Relaxed structures from a DFT study of S on Ge's site next to a vacancy of Ge in Ge (Fd-3m); at the measured lattice

They can include metastable forms, forms that only their symmetry keeps from distorting, and reference structures, such as a clean host or a free molecule. Many lattices were held, and may come from another functional. Learned potentials proposed many of the starting structures, and made any amorphous part.

A supercell with the defect (214 Ge and 1 S atoms, charge -2), relaxed in r2SCAN:
215
Lattice="-16.9712 0.0001 0 -0.0001 16.9732 0 0 0 -16.9735" pbc="T T T"
Ge -4.861 12.136 -16.4
Ge -2.219 14.794 -16.368
Ge -16.282 0.695 -16.282
Ge -10.611 0.693 -16.272
Ge -4.949 0.689 -16.272
Ge -13.434 3.525 -16.271
Ge -7.763 3.543 -16.274
Ge -2.128 3.523 -16.27
Ge -16.261 6.338 -16.261
Ge -10.591 6.37 -16.274
Ge -4.919 6.407 -16.283
Ge -13.409 9.19 -16.263
Ge -7.752 9.223 -16.295
Ge -10.595 12.028 -16.274
Ge -13.473 14.822 -16.278
Ge -7.759 14.849 -16.272
Ge -2.088 9.177 -16.249
Ge -16.239 11.997 -16.247
Ge -12.019 2.112 -14.854
Ge -6.354 2.118 -14.866
Ge -0.708 2.112 -14.855
Ge -9.179 4.954 -14.858
Ge -3.533 4.96 -14.868
Ge -6.358 7.797 -14.869
Ge -9.175 10.613 -14.862
Ge -3.535 10.68 -14.918
Ge -12.025 13.437 -14.868
Ge -6.327 13.417 -14.89
Ge -0.772 13.444 -14.909
Ge -3.517 16.247 -14.875
Ge -14.861 16.264 -14.865
Ge -9.185 16.258 -14.865
Ge -14.841 4.935 -14.843
Ge -12.001 7.775 -14.847
Ge -0.675 7.763 -14.836
Ge -14.833 10.575 -14.835
Ge -4.919 9.211 -13.48
Ge -7.761 12.036 -13.456
Ge -16.276 14.822 -13.474
Ge -4.953 14.854 -13.457
Ge -13.442 0.694 -13.44
Ge -7.776 0.706 -13.446
Ge -2.131 0.696 -13.446
Ge -16.269 3.522 -13.433
Ge -10.602 3.534 -13.443
Ge -4.947 3.54 -13.448
Ge -13.429 6.361 -13.433
Ge -7.766 6.374 -13.446
Ge -2.127 6.361 -13.433
Ge -16.261 9.189 -13.411
Ge -10.591 9.202 -13.442
Ge -13.434 12.03 -13.435
Ge -2.122 12.024 -13.439
Ge -10.609 14.849 -13.446
Ge -14.854 2.108 -12.018
Ge -9.189 2.119 -12.026
Ge -3.533 2.123 -12.031
Ge -12.015 4.945 -12.017
Ge -0.704 4.945 -12.017
Ge -6.357 4.957 -12.03
Ge -14.841 7.771 -12.007
Ge -9.179 7.786 -12.026
Ge -3.533 7.796 -12.032
Ge -12.016 10.605 -12.025
Ge -6.346 10.617 -12.046
Ge -0.714 10.615 -12.013
Ge -14.865 13.435 -12.028
Ge -9.19 13.432 -12.036
Ge -3.542 13.446 -12.032
Ge -0.713 16.249 -12.038
Ge -12.026 16.257 -12.024
Ge -6.36 16.262 -12.032
Ge -16.273 0.691 -10.607
Ge -10.612 0.704 -10.608
Ge -4.951 0.707 -10.613
Ge -13.441 3.529 -10.602
Ge -7.777 3.539 -10.612
Ge -2.126 3.53 -10.602
Ge -16.269 6.361 -10.594
Ge -10.602 6.37 -10.606
Ge -4.948 6.376 -10.613
Ge -13.434 9.199 -10.597
Ge -7.764 9.201 -10.616
Ge -2.128 9.198 -10.595
Ge -16.271 12.025 -10.594
Ge -10.61 12.029 -10.61
Ge -4.946 12.024 -10.608
Ge -13.449 14.846 -10.605
Ge -2.125 14.844 -10.603
Ge -7.784 14.851 -10.616
Ge -12.027 2.115 -9.187
Ge -6.364 2.123 -9.196
Ge -0.716 2.11 -9.182
Ge -14.854 4.946 -9.18
Ge -9.189 4.954 -9.191
Ge -3.533 4.958 -9.196
Ge -12.019 7.782 -9.184
Ge -6.355 7.793 -9.191
Ge -0.708 7.784 -9.184
Ge -14.853 10.61 -9.182
Ge -9.188 10.617 -9.195
Ge -3.533 10.619 -9.179
Ge -12.034 13.429 -9.189
Ge -6.367 13.442 -9.197
Ge -0.717 13.433 -9.176
Ge -14.864 16.254 -9.183
Ge -9.197 16.262 -9.194
Ge -3.54 16.267 -9.192
Ge -13.447 0.7 -7.773
Ge -7.783 0.706 -7.778
Ge -2.12 0.686 -7.759
Ge -16.272 3.535 -7.763
Ge -10.612 3.536 -7.776
Ge -4.951 3.541 -7.78
Ge -13.442 6.368 -7.766
Ge -7.776 6.373 -7.778
Ge -2.131 6.373 -7.769
Ge -16.282 9.21 -7.766
Ge -10.611 9.2 -7.766
Ge -4.949 9.2 -7.761
Ge -13.456 12.031 -7.761
Ge -7.768 12.019 -7.768
Ge -16.274 14.844 -7.755
Ge -10.62 14.848 -7.777
Ge -4.946 14.843 -7.773
Ge -2.128 12.024 -7.747
Ge -14.864 2.11 -6.353
Ge -9.197 2.122 -6.361
Ge -3.54 2.12 -6.366
Ge -12.026 4.951 -6.356
Ge -6.361 4.96 -6.361
Ge -14.861 7.792 -6.363
Ge -9.185 7.792 -6.357
Ge -12.038 10.615 -6.352
Ge -9.189 13.443 -6.368
Ge -12.035 16.258 -6.357
Ge -6.363 16.268 -6.367
Ge -0.712 4.966 -6.348
Ge -3.518 7.802 -6.346
Ge -6.334 10.636 -6.338
Ge -0.709 10.607 -6.326
Ge -14.891 13.409 -6.326
Ge -3.55 13.444 -6.335
Ge -0.739 16.222 -6.321
Ge -4.953 6.385 -4.953
Ge -16.274 0.683 -4.943
Ge -10.619 0.705 -4.947
Ge -4.946 0.701 -4.941
Ge -13.449 3.532 -4.945
Ge -7.784 3.544 -4.95
Ge -2.125 3.531 -4.943
Ge -16.276 6.402 -4.921
Ge -10.609 6.374 -4.949
Ge -13.473 9.205 -4.921
Ge -7.759 9.199 -4.948
Ge -2.219 9.295 -4.893
Ge -10.605 12.024 -4.947
Ge -4.883 11.974 -4.881
Ge -16.403 12.115 -4.864
Ge -13.464 14.849 -4.948
Ge -7.768 14.843 -4.943
Ge -2.096 14.767 -4.866
Ge -12.034 2.117 -3.528
Ge -6.367 2.125 -3.541
Ge -0.717 2.104 -3.532
Ge -14.865 4.956 -3.534
Ge -9.19 4.964 -3.53
Ge -3.542 4.96 -3.545
Ge -12.025 7.796 -3.536
Ge -6.326 7.818 -3.516
Ge -0.772 7.837 -3.542
Ge -9.174 10.619 -3.536
Ge -14.905 10.678 -3.546
Ge -12.025 13.448 -3.546
Ge -6.325 13.447 -3.546
Ge -14.89 16.228 -3.508
Ge -3.55 16.236 -3.543
Ge -9.189 16.269 -3.542
Ge -3.249 10.931 -3.311
Ge -1.072 13.15 -3.248
Ge -4.861 9.327 -2.235
Ge -16.402 14.767 -2.214
Ge -13.455 0.689 -2.13
Ge -7.767 0.696 -2.118
Ge -2.127 0.675 -2.123
Ge -16.271 3.522 -2.124
Ge -10.609 3.537 -2.128
Ge -4.946 3.535 -2.123
Ge -13.433 6.363 -2.129
Ge -7.761 6.384 -2.135
Ge -2.122 6.367 -2.123
Ge -16.24 9.175 -2.096
Ge -10.595 9.201 -2.127
Ge -13.439 12.028 -2.127
Ge -7.747 12.03 -2.129
Ge -10.605 14.848 -2.123
Ge -4.883 14.782 -2.074
Ge -3.249 13.211 -1.03
Ge -3.534 7.846 -0.779
Ge -14.905 13.447 -0.777
Ge -14.852 2.11 -0.708
Ge -9.188 2.122 -0.716
Ge -3.533 2.107 -0.718
Ge -0.713 4.94 -0.714
Ge -12.016 4.953 -0.704
Ge -6.346 4.974 -0.716
Ge -14.833 7.763 -0.674
Ge -9.175 7.789 -0.712
Ge -12.013 10.618 -0.716
Ge -6.305 10.625 -0.724
Ge -9.174 13.438 -0.718
Ge -6.334 16.238 -0.735
Ge -0.709 16.228 -0.706
Ge -12.037 16.253 -0.714
S -0.624 10.537 -0.636
